Relaxed structures from a DFT study of these cases:
- bis(cyclopentadienyl)dimethylhafnium adsorbed on a full inhibitor layer of pyridine (bound by pyridine → pyridine*; 2.5 per nm²) on bare Ru(0001)
- the reaction HfCp2Me2 → C12H15Hf* + H* (by C-H scission; HfCp2Me2 = bis(cyclopentadienyl)dimethylhafnium) at a full inhibitor layer of pyridine (bound by pyridine → pyridine*; 2.5 per nm²) on bare Ru(0001)
- bis(cyclopentadienyl)dimethylhafnium adsorbed on a full inhibitor layer of pyridine (bound by pyridine → pyridine*; 2.5 per nm²), less one molecule per cell, on bare Ru(0001)
- the reaction HfCp2Me2 → C12H15Hf* + H* (by C-H scission; HfCp2Me2 = bis(cyclopentadienyl)dimethylhafnium) at a full inhibitor layer of pyridine (bound by pyridine → pyridine*; 2.5 per nm²), less one molecule per cell, on bare Ru(0001)

They can include metastable forms and reference structures, such as a clean host or a free molecule. Learned potentials proposed many of the starting structures, and made any amorphous part.

A slab (C27H31HfN3Ru100), relaxed in r2SCAN+rVV10 with the first 50 atoms held:
162
Lattice="13.485 0 0 -6.7425 11.6784 0 0 0 27.5" pbc="T T F"
Ru 0 1.557 6
Ru 2.697 1.557 6
Ru 5.394 1.557 6
Ru 8.091 1.557 6
Ru 10.788 1.557 6
Ru -1.349 3.893 6
Ru 1.348 3.893 6
Ru 4.045 3.893 6
Ru 6.742 3.893 6
Ru 9.439 3.893 6
Ru -2.697 6.229 6
Ru 0 6.229 6
Ru 2.697 6.229 6
Ru 5.394 6.229 6
Ru 8.091 6.229 6
Ru -4.046 8.564 6
Ru -1.349 8.564 6
Ru 1.348 8.564 6
Ru 4.045 8.564 6
Ru 6.742 8.564 6
Ru -5.394 10.9 6
Ru -2.697 10.9 6
Ru 0 10.9 6
Ru 2.697 10.9 6
Ru 5.394 10.9 6
Ru 1.348 0.779 8.126
Ru 4.045 0.779 8.126
Ru 6.742 0.779 8.126
Ru 9.439 0.779 8.126
Ru 12.136 0.779 8.126
Ru 0 3.114 8.126
Ru 2.697 3.114 8.126
Ru 5.394 3.114 8.126
Ru 8.091 3.114 8.126
Ru 10.788 3.114 8.126
Ru -1.349 5.45 8.126
Ru 1.348 5.45 8.126
Ru 4.045 5.45 8.126
Ru 6.742 5.45 8.126
Ru 9.439 5.45 8.126
Ru -2.697 7.786 8.126
Ru 0 7.786 8.126
Ru 2.697 7.786 8.126
Ru 5.394 7.786 8.126
Ru 8.091 7.786 8.126
Ru -4.046 10.121 8.126
Ru -1.349 10.121 8.126
Ru 1.348 10.121 8.126
Ru 4.045 10.121 8.126
Ru 6.742 10.121 8.126
Ru -0.005 1.547 10.235
Ru 2.702 1.558 10.224
Ru 5.394 1.563 10.238
Ru 8.094 1.561 10.237
Ru 10.789 1.567 10.224
Ru -1.353 3.88 10.243
Ru 1.353 3.896 10.24
Ru -2.709 6.231 10.243
Ru 0.011 6.228 10.22
Ru 5.396 6.224 10.249
Ru -4.045 8.575 10.248
Ru -1.353 8.568 10.241
Ru 4.047 8.565 10.239
Ru 6.747 8.566 10.243
Ru -2.694 10.897 10.248
Ru 4.049 3.893 10.26
Ru 6.741 3.88 10.256
Ru 9.455 3.883 10.257
Ru 2.695 6.226 10.261
Ru 8.076 6.231 10.257
Ru 1.35 8.574 10.252
Ru -5.394 10.884 10.254
Ru 0 10.903 10.266
Ru 2.697 10.888 10.259
Ru 5.394 10.888 10.27
Ru 6.744 0.746 12.272
Ru 1.364 0.784 12.263
Ru 4.026 0.811 12.276
Ru 9.455 0.796 12.274
Ru 12.145 0.775 12.276
Ru 0.023 3.047 12.334
Ru 2.71 3.08 12.283
Ru 1.318 5.409 12.35
Ru 4.004 5.425 12.284
Ru 6.726 5.432 12.316
Ru 9.442 5.448 12.258
Ru -1.386 5.465 12.313
Ru -2.684 7.783 12.306
Ru -0.006 7.786 12.265
Ru 5.397 7.776 12.324
Ru -1.307 10.128 12.307
Ru 1.32 10.156 12.327
Ru 6.756 10.172 12.289
Ru 5.386 3.108 12.428
Ru 8.115 3.116 12.401
Ru 10.836 3.092 12.392
Ru 2.639 7.758 12.366
Ru 8.106 7.785 12.379
Ru 4.047 10.148 12.36
Ru -4.063 10.19 12.425
C 3.814 7.195 14.345
C -1.873 3.531 14.445
C 0.641 3.666 14.426
C 7.947 4.048 14.424
N 0.693 5.059 14.374
C -0.556 5.68 14.391
C -4.237 7.501 14.412
N -2.901 7.911 14.39
N 5.022 7.881 14.405
C 2.479 9.241 14.411
C -2.681 9.267 14.365
C 4.93 9.263 14.44
C 6.084 2.569 14.484
C 7.567 2.636 14.485
C -0.554 2.899 14.491
C 5.569 3.94 14.463
C 6.719 4.885 14.462
C -1.799 4.993 14.457
C 2.536 7.812 14.511
C 8.146 8.387 14.511
H -1.638 9.565 14.547
C -5.055 9.814 14.486
C 3.709 9.985 14.513
H 3.885 6.132 14.586
C -3.7 10.247 14.56
H 1.582 3.195 14.704
H 9.11 6.475 14.732
H -0.549 6.732 14.679
H 1.545 9.742 14.683
H 5.839 9.767 14.742
H 5.528 1.708 14.827
H 8.203 1.835 14.837
H 8.905 4.398 14.78
H -5.813 10.511 14.827
H -0.477 1.881 14.862
H 4.596 4.198 14.859
H -2.625 5.561 14.862
H 1.715 7.225 14.903
H 7.216 8.032 14.942
H 3.701 10.987 14.925
H -3.436 11.229 14.931
H 6.67 5.846 14.968
H 10.846 3.078 15.079
H 6.845 0.447 16.346
Hf 6.778 3.619 16.66
H 5.095 5.888 16.7
H 8.48 5.872 16.712
C 6.812 1.143 17.172
H 9.445 4.493 17.248
H 4.155 4.54 17.349
C 5.153 4.995 17.332
C 8.451 4.952 17.306
H 4.626 1.457 17.472
H 8.966 1.523 17.587
C 5.644 1.676 17.763
C 7.929 1.71 17.824
H 8.31 5.258 18.349
H 5.355 5.339 18.353
C 6.041 2.549 18.805
C 7.451 2.571 18.841
H 5.378 3.109 19.444
H 8.062 3.15 19.514

A slab (C27H31HfN3Ru100), relaxed in r2SCAN+rVV10 with the first 50 atoms held:
162
Lattice="13.485 0 0 -6.7425 11.6784 0 0 0 27.5" pbc="T T F"
Ru 0 1.557 6
Ru 2.697 1.557 6
Ru 5.394 1.557 6
Ru 8.091 1.557 6
Ru 10.788 1.557 6
Ru -1.349 3.893 6
Ru 1.348 3.893 6
Ru 4.045 3.893 6
Ru 6.742 3.893 6
Ru 9.439 3.893 6
Ru -2.697 6.229 6
Ru 0 6.229 6
Ru 2.697 6.229 6
Ru 5.394 6.229 6
Ru 8.091 6.229 6
Ru -4.046 8.564 6
Ru -1.349 8.564 6
Ru 1.348 8.564 6
Ru 4.045 8.564 6
Ru 6.742 8.564 6
Ru -5.394 10.9 6
Ru -2.697 10.9 6
Ru 0 10.9 6
Ru 2.697 10.9 6
Ru 5.394 10.9 6
Ru 1.348 0.779 8.126
Ru 4.045 0.779 8.126
Ru 6.742 0.779 8.126
Ru 9.439 0.779 8.126
Ru 12.136 0.779 8.126
Ru 0 3.114 8.126
Ru 2.697 3.114 8.126
Ru 5.394 3.114 8.126
Ru 8.091 3.114 8.126
Ru 10.788 3.114 8.126
Ru -1.349 5.45 8.126
Ru 1.348 5.45 8.126
Ru 4.045 5.45 8.126
Ru 6.742 5.45 8.126
Ru 9.439 5.45 8.126
Ru -2.697 7.786 8.126
Ru 0 7.786 8.126
Ru 2.697 7.786 8.126
Ru 5.394 7.786 8.126
Ru 8.091 7.786 8.126
Ru -4.046 10.121 8.126
Ru -1.349 10.121 8.126
Ru 1.348 10.121 8.126
Ru 4.045 10.121 8.126
Ru 6.742 10.121 8.126
Ru -0.003 1.542 10.24
Ru 2.693 1.553 10.232
Ru 10.791 1.559 10.238
Ru -1.354 3.881 10.234
Ru 1.348 3.9 10.242
Ru 4.049 3.9 10.246
Ru 6.739 3.886 10.249
Ru 9.45 3.892 10.248
Ru -2.714 6.233 10.249
Ru 0.01 6.226 10.226
Ru -1.361 8.567 10.247
Ru 4.046 8.559 10.245
Ru 6.744 8.566 10.232
Ru -5.387 10.886 10.25
Ru -2.695 10.898 10.239
Ru 0.006 10.911 10.239
Ru 2.696 10.897 10.235
Ru 5.4 1.569 10.252
Ru 8.089 1.571 10.259
Ru 2.696 6.221 10.255
Ru 5.39 6.223 10.251
Ru 8.077 6.23 10.264
Ru -4.041 8.572 10.261
Ru 1.355 8.569 10.252
Ru 5.39 10.887 10.268
Ru 1.375 0.764 12.269
Ru 4.011 0.833 12.283
Ru 9.462 0.799 12.277
Ru 12.137 0.759 12.282
Ru 0.019 3.033 12.322
Ru 2.732 3.103 12.279
Ru 5.398 3.086 12.317
Ru 8.086 3.082 12.31
Ru 4.026 5.396 12.297
Ru 9.425 5.443 12.268
Ru -1.382 5.451 12.312
Ru -0.008 7.773 12.259
Ru 5.406 7.786 12.3
Ru -1.3 10.131 12.271
Ru 1.361 10.117 12.265
Ru 6.756 10.171 12.274
Ru 6.735 0.78 12.427
Ru 10.817 3.084 12.375
Ru 1.315 5.398 12.364
Ru 6.74 5.425 12.352
Ru -2.677 7.772 12.358
Ru 2.624 7.758 12.396
Ru 8.1 7.783 12.356
Ru 4.051 10.125 12.404
Ru -4.052 10.164 12.436
H 5.948 4.869 14.139
H -0.823 10.469 14.162
C -0.13 11.349 14.231
C 3.996 7.111 14.318
C -1.911 3.393 14.444
H 8.474 3.528 14.369
C 0.593 3.587 14.424
N 0.602 4.977 14.365
C -0.665 5.572 14.405
C 9.08 7.374 14.389
N 5.07 7.971 14.353
C 4.787 9.34 14.424
C -0.582 2.789 14.478
C -1.887 4.847 14.456
H 4.244 6.058 14.51
N -3.034 7.618 14.452
C 8.107 8.399 14.488
C -2.635 8.907 14.512
C 2.374 8.902 14.495
C -4.927 9.779 14.495
C 3.468 9.854 14.536
H 0.849 10.943 14.494
C 2.651 7.512 14.55
C -3.525 10.034 14.56
H 1.546 3.143 14.708
H 8.807 6.365 14.675
H -0.675 6.611 14.729
H -0.482 1.77 14.839
C 6.83 5.057 14.8
H -2.75 5.38 14.832
H -1.608 9.024 14.842
H 1.395 9.214 14.837
H 5.618 9.945 14.775
H 1.931 6.784 14.905
H 7.125 8.149 14.864
H -5.603 10.545 14.86
H 3.356 1.37 15.023
Hf 6.467 2.099 14.974
H 10.804 2.907 15.042
H 3.304 10.823 14.993
H -3.151 10.966 14.958
C 7.833 4.049 15.122
H 6.229 0.007 15.225
H 9.074 1.202 15.218
H 3.957 3.933 15.396
C 4.078 1.743 15.738
C 4.393 3.107 15.939
C 6.747 5.909 15.91
C 8.301 1.222 16.005
H 6.014 6.688 16.041
H 8.203 0.206 16.397
C 8.426 4.444 16.357
C 4.867 0.984 16.637
H 8.676 1.844 16.819
H 9.27 3.958 16.824
C 7.746 5.556 16.838
H -1.908 11.589 16.764
C 5.373 3.187 16.955
H 5.838 4.09 17.315
C 5.674 1.875 17.379
H 7.931 6.052 17.781
H 6.396 1.6 18.131

A slab (C27H31HfN3Ru100), relaxed in r2SCAN+rVV10 with the first 50 atoms held:
162
Lattice="13.485 0 0 -6.7425 11.6784 0 0 0 27.5" pbc="T T F"
Ru 0 1.557 6
Ru 2.697 1.557 6
Ru 5.394 1.557 6
Ru 8.091 1.557 6
Ru 10.788 1.557 6
Ru -1.349 3.893 6
Ru 1.348 3.893 6
Ru 4.045 3.893 6
Ru 6.742 3.893 6
Ru 9.439 3.893 6
Ru -2.697 6.229 6
Ru 0 6.229 6
Ru 2.697 6.229 6
Ru 5.394 6.229 6
Ru 8.091 6.229 6
Ru -4.046 8.564 6
Ru -1.349 8.564 6
Ru 1.348 8.564 6
Ru 4.045 8.564 6
Ru 6.742 8.564 6
Ru -5.394 10.9 6
Ru -2.697 10.9 6
Ru 0 10.9 6
Ru 2.697 10.9 6
Ru 5.394 10.9 6
Ru 1.348 0.779 8.126
Ru 4.045 0.779 8.126
Ru 6.742 0.779 8.126
Ru 9.439 0.779 8.126
Ru 12.136 0.779 8.126
Ru 0 3.114 8.126
Ru 2.697 3.114 8.126
Ru 5.394 3.114 8.126
Ru 8.091 3.114 8.126
Ru 10.788 3.114 8.126
Ru -1.349 5.45 8.126
Ru 1.348 5.45 8.126
Ru 4.045 5.45 8.126
Ru 6.742 5.45 8.126
Ru 9.439 5.45 8.126
Ru -2.697 7.786 8.126
Ru 0 7.786 8.126
Ru 2.697 7.786 8.126
Ru 5.394 7.786 8.126
Ru 8.091 7.786 8.126
Ru -4.046 10.121 8.126
Ru -1.349 10.121 8.126
Ru 1.348 10.121 8.126
Ru 4.045 10.121 8.126
Ru 6.742 10.121 8.126
Ru -0.004 1.546 10.236
Ru 2.703 1.557 10.225
Ru 5.396 1.563 10.243
Ru 8.095 1.563 10.241
Ru 10.789 1.565 10.225
Ru -1.353 3.879 10.243
Ru 1.354 3.894 10.24
Ru -2.709 6.231 10.244
Ru 0.01 6.227 10.219
Ru 5.396 6.225 10.246
Ru -1.353 8.568 10.242
Ru 4.047 8.565 10.238
Ru 6.748 8.564 10.243
Ru -2.693 10.896 10.249
Ru 4.048 3.891 10.258
Ru 6.742 3.876 10.253
Ru 9.455 3.883 10.257
Ru 2.694 6.225 10.26
Ru 8.079 6.231 10.257
Ru -4.045 8.573 10.251
Ru 1.351 8.574 10.251
Ru -5.394 10.883 10.253
Ru 0 10.902 10.265
Ru 2.696 10.888 10.258
Ru 5.394 10.886 10.272
Ru 6.745 0.741 12.274
Ru 1.364 0.783 12.262
Ru 4.027 0.809 12.279
Ru 9.455 0.799 12.275
Ru 12.146 0.775 12.275
Ru 0.024 3.047 12.331
Ru 2.71 3.079 12.283
Ru 1.319 5.41 12.347
Ru 4.003 5.424 12.276
Ru 6.723 5.431 12.303
Ru 9.443 5.448 12.258
Ru -1.384 5.464 12.311
Ru -2.685 7.781 12.31
Ru -0.003 7.785 12.264
Ru 5.393 7.777 12.32
Ru -1.305 10.125 12.305
Ru 1.326 10.154 12.332
Ru 6.756 10.17 12.288
Ru 5.39 3.099 12.427
Ru 8.114 3.111 12.406
Ru 10.835 3.088 12.392
Ru 2.645 7.754 12.359
Ru 8.112 7.781 12.39
Ru -4.063 10.189 12.423
Ru 4.048 10.151 12.368
C 3.789 7.235 14.35
C -1.852 3.533 14.44
C 0.658 3.679 14.425
C 7.929 4.093 14.427
N 0.707 5.071 14.378
C -0.547 5.686 14.389
C -4.263 7.51 14.428
N -2.918 7.897 14.399
N 5.008 7.905 14.403
C -2.673 9.248 14.375
C 2.475 9.299 14.417
C 4.928 9.292 14.43
C 6.086 2.596 14.497
C 7.563 2.683 14.509
C -0.531 2.906 14.491
C 5.559 3.961 14.466
C 6.699 4.916 14.466
C -1.787 4.993 14.456
C 2.518 7.866 14.506
C 8.138 8.42 14.518
C -5.039 9.842 14.485
C 3.714 10.025 14.522
H 3.848 6.171 14.594
H -1.627 9.529 14.559
C -3.675 10.248 14.557
H 1.602 3.207 14.696
H -0.547 6.738 14.678
H 1.552 9.809 14.704
H 5.843 9.788 14.729
H 4.562 4.216 14.795
H 8.89 4.454 14.76
H 6.637 5.931 14.848
H 9.067 6.495 14.775
H -5.785 10.552 14.826
H 5.548 1.739 14.876
H -0.451 1.889 14.863
H 8.197 1.908 14.916
H -2.618 5.558 14.854
H 1.689 7.291 14.898
H 7.2 8.086 14.949
H 3.72 11.029 14.931
H -3.39 11.226 14.927
H 10.864 3.072 15.062
H 5.385 6.721 16.584
Hf 6.689 3.828 16.674
H 7.154 1.033 16.794
H 9.447 3.349 16.849
H 3.622 4.702 16.815
H 9.232 5.086 17.061
H 5.496 1.298 17.326
C 8.809 4.107 17.32
C 5.437 5.909 17.298
C 6.512 1.708 17.372
C 4.514 4.838 17.411
C 6.43 5.729 18.286
H 6.825 1.641 18.42
H 8.921 4 18.404
H 7.287 6.363 18.448
C 4.936 4.007 18.473
H 4.449 3.102 18.803
C 6.122 4.552 19.007
H 6.71 4.126 19.805

A slab (C27H31HfN3Ru100), relaxed in r2SCAN+rVV10 with the first 50 atoms held:
162
Lattice="13.485 0 0 -6.7425 11.6784 0 0 0 27.5" pbc="T T F"
Ru 0 1.557 6
Ru 2.697 1.557 6
Ru 5.394 1.557 6
Ru 8.091 1.557 6
Ru 10.788 1.557 6
Ru -1.349 3.893 6
Ru 1.348 3.893 6
Ru 4.045 3.893 6
Ru 6.742 3.893 6
Ru 9.439 3.893 6
Ru -2.697 6.229 6
Ru 0 6.229 6
Ru 2.697 6.229 6
Ru 5.394 6.229 6
Ru 8.091 6.229 6
Ru -4.046 8.564 6
Ru -1.349 8.564 6
Ru 1.348 8.564 6
Ru 4.045 8.564 6
Ru 6.742 8.564 6
Ru -5.394 10.9 6
Ru -2.697 10.9 6
Ru 0 10.9 6
Ru 2.697 10.9 6
Ru 5.394 10.9 6
Ru 1.348 0.779 8.126
Ru 4.045 0.779 8.126
Ru 6.742 0.779 8.126
Ru 9.439 0.779 8.126
Ru 12.136 0.779 8.126
Ru 0 3.114 8.126
Ru 2.697 3.114 8.126
Ru 5.394 3.114 8.126
Ru 8.091 3.114 8.126
Ru 10.788 3.114 8.126
Ru -1.349 5.45 8.126
Ru 1.348 5.45 8.126
Ru 4.045 5.45 8.126
Ru 6.742 5.45 8.126
Ru 9.439 5.45 8.126
Ru -2.697 7.786 8.126
Ru 0 7.786 8.126
Ru 2.697 7.786 8.126
Ru 5.394 7.786 8.126
Ru 8.091 7.786 8.126
Ru -4.046 10.121 8.126
Ru -1.349 10.121 8.126
Ru 1.348 10.121 8.126
Ru 4.045 10.121 8.126
Ru 6.742 10.121 8.126
Ru -0.006 1.546 10.235
Ru 2.702 1.553 10.232
Ru 5.387 1.556 10.246
Ru 10.793 1.562 10.224
Ru -1.355 3.88 10.24
Ru 1.352 3.898 10.239
Ru -2.714 6.228 10.239
Ru 0.012 6.225 10.222
Ru 2.695 6.224 10.246
Ru -4.047 8.571 10.246
Ru -1.352 8.565 10.241
Ru 1.349 8.57 10.244
Ru 4.048 8.563 10.237
Ru 6.745 8.563 10.243
Ru -2.691 10.891 10.245
Ru 8.092 1.558 10.255
Ru 4.046 3.887 10.263
Ru 6.734 3.881 10.255
Ru 9.454 3.885 10.264
Ru 5.399 6.221 10.258
Ru 8.076 6.226 10.27
Ru -5.393 10.883 10.255
Ru 0.001 10.895 10.252
Ru 2.695 10.886 10.256
Ru 5.392 10.886 10.274
Ru 6.756 0.728 12.278
Ru 1.348 0.772 12.263
Ru 4.042 0.797 12.299
Ru 9.45 0.791 12.272
Ru 12.151 0.773 12.277
Ru 0.019 3.046 12.323
Ru 2.716 3.097 12.302
Ru 8.112 3.106 12.328
Ru 4.005 5.436 12.28
Ru 6.729 5.425 12.341
Ru -1.385 5.462 12.312
Ru 9.435 5.453 12.272
Ru -2.682 7.782 12.307
Ru -0.001 7.786 12.262
Ru 5.388 7.776 12.323
Ru -1.303 10.121 12.301
Ru 1.325 10.152 12.335
Ru 6.756 10.17 12.289
Ru 5.43 3.098 12.427
Ru 10.824 3.094 12.377
Ru 1.324 5.407 12.355
Ru 2.643 7.744 12.352
Ru 8.101 7.785 12.368
Ru 4.044 10.15 12.367
Ru -4.064 10.186 12.417
H 4.05 2.334 13.409
C 6.587 3.698 14.053
C 3.73 7.255 14.345
C -1.888 3.488 14.435
C 0.616 3.632 14.413
N 0.659 5.025 14.358
C -0.593 5.643 14.396
C -4.197 7.472 14.398
N -2.872 7.907 14.389
N 4.963 7.902 14.404
C -2.672 9.269 14.364
C 2.457 9.346 14.412
C 4.91 9.285 14.439
C -0.574 2.86 14.48
C -1.83 4.945 14.458
C 2.471 7.911 14.495
C 8.166 8.336 14.503
C -5.058 9.767 14.487
C 3.711 10.044 14.523
H 8.004 1.986 14.571
H 3.763 6.192 14.592
H -1.64 9.588 14.564
C -3.712 10.228 14.557
C 7.753 3.035 14.674
H 1.553 3.166 14.701
H 5.704 5.695 14.692
H 9.158 6.432 14.682
H -0.59 6.69 14.696
H 5.836 9.762 14.736
H 1.544 9.874 14.706
C 6.509 4.979 14.754
H -5.827 10.45 14.83
H 5.529 0.722 14.915
H -0.493 1.842 14.851
H -2.674 5.49 14.856
H 1.63 7.356 14.892
H 7.24 7.958 14.924
H 3.735 11.046 14.934
H -3.459 11.21 14.937
H 10.815 3.015 15.026
H 3.414 4.266 15.076
C 8.288 3.88 15.691
C 7.52 5.043 15.755
C 5.913 0.903 15.931
H 6.93 0.491 15.961
H 3.118 1.813 16.074
C 3.675 3.965 16.081
Hf 5.964 3.101 16.394
H 9.106 3.632 16.351
H 7.648 5.851 16.463
H 5.302 0.32 16.628
C 3.508 2.666 16.611
H 4.515 5.821 16.993
C 4.262 4.775 17.088
C 3.995 2.668 17.935
H 8.113 2.2 17.963
C 7.212 2.766 18.227
C 4.456 3.969 18.232
H 4.051 1.813 18.591
H 7.549 3.69 18.712
H 6.671 2.185 18.98
H 4.907 4.282 19.16

A slab (C27H31HfN3Ru100), relaxed in r2SCAN+rVV10 with the first 50 atoms held:
162
Lattice="13.485 0 0 -6.7425 11.6784 0 0 0 27.5" pbc="T T F"
Ru 0 1.557 6
Ru 2.697 1.557 6
Ru 5.394 1.557 6
Ru 8.091 1.557 6
Ru 10.788 1.557 6
Ru -1.349 3.893 6
Ru 1.348 3.893 6
Ru 4.045 3.893 6
Ru 6.742 3.893 6
Ru 9.439 3.893 6
Ru -2.697 6.229 6
Ru 0 6.229 6
Ru 2.697 6.229 6
Ru 5.394 6.229 6
Ru 8.091 6.229 6
Ru -4.046 8.564 6
Ru -1.349 8.564 6
Ru 1.348 8.564 6
Ru 4.045 8.564 6
Ru 6.742 8.564 6
Ru -5.394 10.9 6
Ru -2.697 10.9 6
Ru 0 10.9 6
Ru 2.697 10.9 6
Ru 5.394 10.9 6
Ru 1.348 0.779 8.126
Ru 4.045 0.779 8.126
Ru 6.742 0.779 8.126
Ru 9.439 0.779 8.126
Ru 12.136 0.779 8.126
Ru 0 3.114 8.126
Ru 2.697 3.114 8.126
Ru 5.394 3.114 8.126
Ru 8.091 3.114 8.126
Ru 10.788 3.114 8.126
Ru -1.349 5.45 8.126
Ru 1.348 5.45 8.126
Ru 4.045 5.45 8.126
Ru 6.742 5.45 8.126
Ru 9.439 5.45 8.126
Ru -2.697 7.786 8.126
Ru 0 7.786 8.126
Ru 2.697 7.786 8.126
Ru 5.394 7.786 8.126
Ru 8.091 7.786 8.126
Ru -4.046 10.121 8.126
Ru -1.349 10.121 8.126
Ru 1.348 10.121 8.126
Ru 4.045 10.121 8.126
Ru 6.742 10.121 8.126
Ru -0.006 1.546 10.235
Ru 2.702 1.553 10.232
Ru 5.387 1.556 10.247
Ru 10.792 1.561 10.224
Ru -1.355 3.88 10.24
Ru 1.352 3.897 10.238
Ru -2.714 6.227 10.239
Ru 0.011 6.225 10.222
Ru 2.695 6.224 10.246
Ru -4.047 8.571 10.245
Ru -1.352 8.566 10.241
Ru 1.35 8.57 10.245
Ru 4.048 8.563 10.237
Ru 6.746 8.562 10.243
Ru -2.691 10.891 10.245
Ru 8.092 1.559 10.255
Ru 4.047 3.887 10.263
Ru 6.734 3.88 10.255
Ru 9.454 3.885 10.264
Ru 5.398 6.222 10.257
Ru 8.076 6.226 10.269
Ru -5.394 10.883 10.255
Ru 0.001 10.894 10.252
Ru 2.696 10.886 10.256
Ru 5.391 10.885 10.274
Ru 6.756 0.727 12.279
Ru 1.348 0.772 12.263
Ru 4.042 0.797 12.299
Ru 9.451 0.792 12.273
Ru 12.152 0.773 12.276
Ru 0.019 3.046 12.322
Ru 2.716 3.098 12.302
Ru 8.112 3.107 12.328
Ru 4.007 5.437 12.279
Ru 6.729 5.425 12.34
Ru -1.385 5.462 12.312
Ru 9.435 5.453 12.272
Ru -2.682 7.782 12.306
Ru 0 7.785 12.262
Ru 5.389 7.776 12.322
Ru -1.303 10.121 12.302
Ru 1.325 10.152 12.334
Ru 6.755 10.17 12.289
Ru 5.431 3.098 12.428
Ru 10.823 3.093 12.377
Ru 1.324 5.408 12.353
Ru 2.644 7.745 12.35
Ru 8.102 7.784 12.367
Ru 4.045 10.15 12.368
Ru -4.064 10.186 12.415
H 4.05 2.334 13.408
C 6.587 3.698 14.053
C 3.733 7.259 14.346
C -1.88 3.494 14.434
C 0.623 3.639 14.413
N 0.667 5.032 14.358
C -0.586 5.649 14.394
C -4.195 7.469 14.397
N -2.87 7.904 14.387
N 4.965 7.907 14.402
C -2.669 9.266 14.364
C 2.458 9.349 14.412
C 4.91 9.291 14.441
C -0.565 2.866 14.482
C -1.822 4.951 14.459
C 2.474 7.914 14.494
C 8.169 8.334 14.503
C -5.054 9.764 14.486
C 3.711 10.048 14.526
H 8.007 1.988 14.573
H 3.767 6.196 14.593
H -1.637 9.583 14.566
C -3.708 10.225 14.555
C 7.756 3.037 14.674
H 1.56 3.171 14.698
H 5.701 5.692 14.692
H 9.16 6.429 14.681
H -0.583 6.697 14.692
H 5.835 9.768 14.737
H 1.545 9.875 14.707
C 6.508 4.979 14.753
H -5.823 10.448 14.829
H 5.552 0.721 14.911
H -0.484 1.848 14.851
H -2.666 5.496 14.856
H 1.633 7.357 14.889
H 7.241 7.956 14.921
H 3.735 11.052 14.933
H -3.455 11.206 14.935
H 10.82 3.019 15.018
H 3.421 4.269 15.074
C 8.291 3.884 15.689
C 7.521 5.046 15.752
C 5.925 0.902 15.931
H 6.943 0.493 15.97
H 3.126 1.812 16.062
C 3.68 3.965 16.079
H 9.11 3.638 16.348
Hf 5.968 3.101 16.393
H 7.648 5.855 16.46
H 5.309 0.316 16.621
C 3.513 2.663 16.603
H 4.515 5.818 16.999
C 4.263 4.771 17.09
C 3.998 2.661 17.929
H 8.119 2.211 17.965
C 7.216 2.773 18.228
C 4.455 3.962 18.232
H 4.053 1.804 18.582
H 7.548 3.699 18.712
H 6.677 2.191 18.982
H 4.904 4.272 19.162
